Relaxed point defects in La2PbZrO7 (Imma)

Each is one defect in a periodic cell, named by the atoms that it adds and removes. Nearby atoms may have rearranged, and its site needn't be the most stable one. Unless it was free, the lattice is the bulk crystal's, which may come from another functional.

One O vacancy (La16O55Pb8Zr8), relaxed in r2SCAN:
87
Lattice="7.7406 7.6868 0 7.7406 -7.6868 0 15.4813 0 -10.9195" pbc="T T T"
Pb 23.231 -4.124 -10.885
Pb 15.491 -0.015 -10.878
La 19.375 0.062 -10.901
La 27.089 0.062 -10.901
O 23.232 -2.062 -10.012
O 23.232 5.775 -9.909
O 21.584 -7.302 -9.566
O 19.319 -1.86 -9.583
O 27.144 -1.86 -9.584
O 17.139 0.385 -9.565
O 21.582 3.511 -9.555
O 24.881 3.511 -9.555
O 21.326 -4.068 -9.462
O 21.619 0.3 -9.537
O 24.845 0.3 -9.537
O 17.397 3.619 -9.462
O 19.325 -5.861 -8.997
O 19.397 1.825 -8.997
Zr 21.259 -5.707 -8.18
La 21.299 -1.956 -8.246
La 25.164 -1.956 -8.247
La 13.553 -1.898 -8.19
La 17.429 -1.897 -8.19
Zr 21.314 1.913 -8.203
Zr 25.149 1.913 -8.202
Zr 17.464 1.98 -8.18
O 15.491 1.989 -7.461
O 23.232 1.929 -7.343
O 17.691 -4.153 -6.853
O 21.032 3.534 -6.853
O 17.685 -7.332 -6.82
O 15.491 -1.883 -6.807
O 23.232 -1.921 -6.839
O 13.275 0.359 -6.821
O 17.707 0.359 -6.821
O 21.038 0.355 -6.82
O 13.28 3.487 -6.761
O 17.703 3.487 -6.761
O 11.622 -1.905 -6.52
O 19.36 -1.905 -6.52
Pb 11.658 -3.799 -5.482
La 15.491 -3.823 -5.479
Pb 19.324 -3.799 -5.482
Pb 11.593 0.006 -5.482
Pb 19.389 0.006 -5.482
La 23.232 0.009 -5.492
La 15.491 3.88 -5.46
La 15.491 0.027 -5.443
O 11.566 1.957 -4.465
O 19.416 1.957 -4.465
O 15.491 -5.747 -4.129
O 10.012 -3.457 -4.129
O 13.287 -3.436 -4.088
O 17.696 -3.436 -4.088
O 9.97 -0.335 -4.084
O 13.238 -0.292 -4.1
O 17.744 -0.292 -4.1
O 13.23 4.23 -4.129
O 13.272 7.352 -4.084
O 15.491 1.965 -4.045
O 15.491 -1.823 -3.584
O 7.751 -1.953 -3.507
La 9.83 -5.685 -2.867
La 13.412 2.002 -2.867
Zr 5.806 -1.942 -2.704
Zr 9.695 -1.943 -2.704
Zr 13.569 -1.863 -2.737
Zr 17.413 -1.863 -2.737
La 5.854 1.912 -2.722
La 9.647 1.912 -2.722
O 11.66 -1.836 -1.875
O 11.581 5.851 -1.875
O 5.974 -3.613 -1.469
O 9.528 -3.613 -1.47
O 13.883 -3.437 -1.388
O 6.095 -0.328 -1.377
O 9.407 -0.328 -1.377
O 13.923 -0.128 -1.433
O 17.059 -0.127 -1.433
O 3.932 1.948 -1.382
O 11.569 1.948 -1.382
O 9.358 4.25 -1.388
O 7.751 1.903 -1.007
La 3.887 -3.784 -0.035
La 11.614 -3.784 -0.036
Pb 7.751 -0.082 -0.01
Pb 7.75 3.831 0
